Relaxed structures from a DFT study of atomic H adsorbed on Si-terminated Mo3Si(110)

They can include metastable forms and reference structures, such as a clean host or a free molecule. Learned potentials proposed many of the starting structures, and made any amorphous part.

A slab (HMo48Si24), relaxed in rev-vdW-DF2 with the first 32 atoms held:
73
Lattice="11.9807 0 0 -3.9936 11.2955 0 0 0 22.5" pbc="T T F"
Si 5.99 0 6
Si 9.984 1.412 6
Si 1.997 2.824 6
Si 5.99 4.236 6
Si -1.997 5.648 6
Si 1.997 7.06 6
Si 5.99 8.472 6
Si -1.997 9.884 6
Mo 0.499 0.706 6.865
Mo 3.494 0.706 6.865
Mo -0.499 3.53 6.865
Mo 8.486 3.53 6.865
Mo 4.493 6.354 6.865
Mo 7.488 6.354 6.865
Mo 0.499 9.178 6.865
Mo 3.494 9.178 6.865
Mo 7.987 0.706 7.729
Mo 5.99 2.118 7.729
Mo 3.994 3.53 7.729
Mo 1.997 4.942 7.729
Mo 0 6.354 7.729
Mo -1.997 7.766 7.729
Mo 7.987 9.178 7.729
Mo 5.99 10.589 7.729
Mo 1.498 2.118 8.594
Mo 10.483 2.118 8.594
Mo 6.489 4.942 8.594
Mo 9.485 4.942 8.594
Mo 2.496 7.766 8.594
Mo 5.491 7.766 8.594
Mo -1.498 10.589 8.594
Mo 1.498 10.589 8.594
Si 0.009 0.014 9.435
Si 3.985 1.4 9.436
Si 7.997 2.837 9.435
Si -0.007 4.225 9.431
Si 4.007 5.661 9.441
Si 7.979 7.048 9.436
Si 0.008 8.488 9.441
Si 3.98 9.865 9.44
Mo 9.426 0.623 10.317
Mo 6.554 0.79 10.319
Mo 5.432 3.447 10.317
Mo 2.558 3.615 10.316
Mo 1.438 6.269 10.315
Mo -1.437 6.441 10.316
Mo -2.554 9.094 10.317
Mo 6.548 9.265 10.319
Mo 1.993 0.709 11.162
Mo 0 2.118 11.157
Mo 9.984 3.53 11.157
Mo 7.992 4.939 11.162
Mo 6.002 6.347 11.163
Mo 4.009 7.753 11.166
Mo 1.98 9.187 11.166
Mo -0.01 10.598 11.163
Mo 4.439 2.065 12.105
Mo 7.541 2.192 12.101
Mo 0.435 4.852 12.087
Mo 3.538 5 12.113
Mo 8.454 7.697 12.105
Mo -0.46 7.827 12.113
Mo 4.461 10.545 12.136
Mo 7.54 10.665 12.101
H 3.366 8.995 12.499
Si 6.021 0.111 12.691
Si 9.947 1.359 12.685
Si 2.038 2.892 12.689
Si 5.946 4.172 12.69
Si -1.947 5.71 12.689
Si 1.923 6.956 12.691
Si 6.084 8.539 12.692
Si -2.042 9.82 12.69

A slab (HMo48Si24), relaxed in rev-vdW-DF2 with the first 32 atoms held:
73
Lattice="11.9807 0 0 -3.9936 11.2955 0 0 0 22.5" pbc="T T F"
Si 5.99 0 6
Si 9.984 1.412 6
Si 1.997 2.824 6
Si 5.99 4.236 6
Si -1.997 5.648 6
Si 1.997 7.06 6
Si 5.99 8.472 6
Si -1.997 9.884 6
Mo 0.499 0.706 6.865
Mo 3.494 0.706 6.865
Mo -0.499 3.53 6.865
Mo 8.486 3.53 6.865
Mo 4.493 6.354 6.865
Mo 7.488 6.354 6.865
Mo 0.499 9.178 6.865
Mo 3.494 9.178 6.865
Mo 7.987 0.706 7.729
Mo 5.99 2.118 7.729
Mo 3.994 3.53 7.729
Mo 1.997 4.942 7.729
Mo 0 6.354 7.729
Mo -1.997 7.766 7.729
Mo 7.987 9.178 7.729
Mo 5.99 10.589 7.729
Mo 1.498 2.118 8.594
Mo 10.483 2.118 8.594
Mo 6.489 4.942 8.594
Mo 9.485 4.942 8.594
Mo 2.496 7.766 8.594
Mo 5.491 7.766 8.594
Mo -1.498 10.589 8.594
Mo 1.498 10.589 8.594
Si 0.009 0.01 9.436
Si 3.986 1.398 9.436
Si 7.996 2.84 9.434
Si -0.007 4.224 9.433
Si 4.002 5.667 9.446
Si 7.975 7.047 9.441
Si 0.006 8.476 9.448
Si 3.994 9.869 9.431
Mo 9.425 0.618 10.319
Mo 6.552 0.799 10.315
Mo 5.428 3.451 10.317
Mo 2.564 3.615 10.316
Mo 1.437 6.277 10.331
Mo -1.447 6.439 10.31
Mo -2.545 9.087 10.322
Mo 6.553 9.26 10.321
Mo 2.014 9.203 11.12
Mo 1.995 0.701 11.162
Mo -0.004 2.107 11.154
Mo 9.974 3.522 11.158
Mo 7.986 4.938 11.163
Mo 5.988 6.354 11.171
Mo 3.992 7.774 11.178
Mo 0.007 10.596 11.16
Mo 0.42 4.818 12.041
Mo 4.449 2.059 12.104
Mo 7.533 2.184 12.105
Mo 3.52 5.001 12.133
Mo 8.452 7.692 12.108
Mo -0.403 7.89 12.12
Mo 4.45 10.525 12.11
Mo 7.546 10.657 12.104
Si 6.038 0.061 12.683
Si 9.938 1.343 12.688
Si 2.039 2.882 12.686
Si 5.938 4.176 12.691
Si -1.931 5.72 12.687
Si 1.949 6.996 12.702
Si 6.05 8.537 12.69
Si -2.028 9.811 12.708
H 0.754 7.688 13.661

A slab (HMo48Si24), relaxed in rev-vdW-DF2 with the first 32 atoms held:
73
Lattice="11.9807 0 0 -3.9936 11.2955 0 0 0 22.5" pbc="T T F"
Si 5.99 0 6
Si 9.984 1.412 6
Si 1.997 2.824 6
Si 5.99 4.236 6
Si -1.997 5.648 6
Si 1.997 7.06 6
Si 5.99 8.472 6
Si -1.997 9.884 6
Mo 0.499 0.706 6.865
Mo 3.494 0.706 6.865
Mo -0.499 3.53 6.865
Mo 8.486 3.53 6.865
Mo 4.493 6.354 6.865
Mo 7.488 6.354 6.865
Mo 0.499 9.178 6.865
Mo 3.494 9.178 6.865
Mo 7.987 0.706 7.729
Mo 5.99 2.118 7.729
Mo 3.994 3.53 7.729
Mo 1.997 4.942 7.729
Mo 0 6.354 7.729
Mo -1.997 7.766 7.729
Mo 7.987 9.178 7.729
Mo 5.99 10.589 7.729
Mo 1.498 2.118 8.594
Mo 10.483 2.118 8.594
Mo 6.489 4.942 8.594
Mo 9.485 4.942 8.594
Mo 2.496 7.766 8.594
Mo 5.491 7.766 8.594
Mo -1.498 10.589 8.594
Mo 1.498 10.589 8.594
Si 0.008 0.011 9.434
Si 3.985 1.398 9.436
Si 7.995 2.837 9.436
Si -0.007 4.224 9.435
Si 4.007 5.668 9.445
Si 7.979 7.048 9.436
Si 0.01 8.484 9.437
Si 3.982 9.873 9.435
Mo 9.423 0.623 10.317
Mo 6.549 0.789 10.317
Mo 5.428 3.449 10.318
Mo 2.555 3.611 10.309
Mo 1.444 6.265 10.329
Mo -1.438 6.439 10.318
Mo -2.554 9.091 10.319
Mo 6.546 9.262 10.319
Mo 1.995 0.706 11.16
Mo 0 2.118 11.162
Mo 9.987 3.528 11.161
Mo 7.998 4.936 11.163
Mo 6.015 6.345 11.157
Mo 4.008 7.775 11.172
Mo 1.994 9.181 11.162
Mo -0.002 10.592 11.161
Mo 4.447 2.056 12.101
Mo 7.534 2.182 12.103
Mo 0.447 4.862 12.107
Mo 3.547 4.977 12.126
Mo 8.444 7.699 12.109
Mo -0.483 7.845 12.111
Mo 4.447 10.531 12.106
Mo 7.539 10.666 12.096
Si 6.035 0.061 12.688
Si 9.938 1.348 12.688
Si 2.045 2.877 12.684
Si 5.957 4.163 12.695
Si -1.951 5.711 12.689
Si 1.871 6.996 12.69
Si 6.051 8.547 12.689
Si -2.05 9.831 12.692
H 3.697 6.771 12.818

A slab (HMo48Si24), relaxed in rev-vdW-DF2 with the first 32 atoms held:
73
Lattice="11.9807 0 0 -3.9936 11.2955 0 0 0 22.5" pbc="T T F"
Si 5.99 0 6
Si 9.984 1.412 6
Si 1.997 2.824 6
Si 5.99 4.236 6
Si -1.997 5.648 6
Si 1.997 7.06 6
Si 5.99 8.472 6
Si -1.997 9.884 6
Mo 0.499 0.706 6.865
Mo 3.494 0.706 6.865
Mo -0.499 3.53 6.865
Mo 8.486 3.53 6.865
Mo 4.493 6.354 6.865
Mo 7.488 6.354 6.865
Mo 0.499 9.178 6.865
Mo 3.494 9.178 6.865
Mo 7.987 0.706 7.729
Mo 5.99 2.118 7.729
Mo 3.994 3.53 7.729
Mo 1.997 4.942 7.729
Mo 0 6.354 7.729
Mo -1.997 7.766 7.729
Mo 7.987 9.178 7.729
Mo 5.99 10.589 7.729
Mo 1.498 2.118 8.594
Mo 10.483 2.118 8.594
Mo 6.489 4.942 8.594
Mo 9.485 4.942 8.594
Mo 2.496 7.766 8.594
Mo 5.491 7.766 8.594
Mo -1.498 10.589 8.594
Mo 1.498 10.589 8.594
Si 0.012 0.012 9.437
Si 3.978 1.4 9.438
Si 7.995 2.84 9.437
Si -0.007 4.226 9.434
Si 4.001 5.661 9.436
Si 7.981 7.041 9.438
Si 0.01 8.483 9.436
Si 3.993 9.883 9.452
Mo 6.536 0.793 10.306
Mo 5.423 3.448 10.316
Mo 2.552 3.616 10.319
Mo 1.438 6.269 10.322
Mo -1.435 6.436 10.319
Mo -2.55 9.086 10.316
Mo 6.556 9.251 10.306
Mo 9.44 0.642 10.353
Mo -0.001 2.128 11.148
Mo 9.995 3.533 11.148
Mo 1.992 0.706 11.162
Mo 7.989 4.937 11.162
Mo 5.99 6.352 11.162
Mo 3.994 7.76 11.162
Mo 1.992 9.176 11.162
Mo 0 10.589 11.162
Mo 4.446 2.05 12.106
Mo 7.534 2.175 12.071
Mo 0.452 4.874 12.111
Mo 3.538 5 12.108
Mo 8.439 7.7 12.106
Mo -0.458 7.826 12.108
Mo 4.439 10.513 12.056
Mo 7.526 10.651 12.072
Si 6.042 0.065 12.687
Si 2.039 2.882 12.687
Si 5.949 4.165 12.682
Si -1.955 5.708 12.687
Si 1.949 6.992 12.69
Si 6.034 8.541 12.687
Si -2.049 9.821 12.683
Si 9.978 1.409 12.832
H 10.179 1.691 14.303

A slab (HMo48Si24), relaxed in rev-vdW-DF2 with the first 32 atoms held:
73
Lattice="11.9807 0 0 -3.9936 11.2955 0 0 0 22.5" pbc="T T F"
Si 5.99 0 6
Si 9.984 1.412 6
Si 1.997 2.824 6
Si 5.99 4.236 6
Si -1.997 5.648 6
Si 1.997 7.06 6
Si 5.99 8.472 6
Si -1.997 9.884 6
Mo 0.499 0.706 6.865
Mo 3.494 0.706 6.865
Mo -0.499 3.53 6.865
Mo 8.486 3.53 6.865
Mo 4.493 6.354 6.865
Mo 7.488 6.354 6.865
Mo 0.499 9.178 6.865
Mo 3.494 9.178 6.865
Mo 7.987 0.706 7.729
Mo 5.99 2.118 7.729
Mo 3.994 3.53 7.729
Mo 1.997 4.942 7.729
Mo 0 6.354 7.729
Mo -1.997 7.766 7.729
Mo 7.987 9.178 7.729
Mo 5.99 10.589 7.729
Mo 1.498 2.118 8.594
Mo 10.483 2.118 8.594
Mo 6.489 4.942 8.594
Mo 9.485 4.942 8.594
Mo 2.496 7.766 8.594
Mo 5.491 7.766 8.594
Mo -1.498 10.589 8.594
Mo 1.498 10.589 8.594
Si 0.009 0.018 9.439
Si 3.985 1.395 9.437
Si 7.995 2.842 9.441
Si -0.008 4.218 9.439
Si 4.003 5.661 9.437
Si 7.984 7.05 9.427
Si 0.005 8.482 9.43
Si 3.985 9.871 9.435
Mo 9.42 0.626 10.318
Mo 6.548 0.792 10.321
Mo 5.432 3.445 10.326
Mo 2.562 3.607 10.319
Mo 1.436 6.264 10.314
Mo -1.439 6.437 10.319
Mo -2.558 9.095 10.318
Mo 6.55 9.27 10.316
Mo 6.003 6.389 11.137
Mo 1.988 9.161 11.146
Mo 1.997 0.71 11.168
Mo 0 2.119 11.166
Mo 9.983 3.529 11.168
Mo 7.992 4.95 11.164
Mo 3.993 7.769 11.157
Mo -0.007 10.586 11.154
Mo 4.462 2.035 12.129
Mo 7.52 2.182 12.124
Mo 0.457 4.876 12.105
Mo 3.54 5.013 12.103
Mo 8.441 7.705 12.104
Mo -0.455 7.832 12.103
Mo 4.442 10.522 12.101
Mo 7.533 10.663 12.106
Si 9.929 1.353 12.695
Si 2.049 2.885 12.694
Si 5.944 4.27 12.666
Si -1.95 5.712 12.69
Si 1.947 6.994 12.686
Si 6.038 8.548 12.688
Si -2.043 9.822 12.688
Si 2.035 11.285 12.671
H 5.972 2.567 13.303
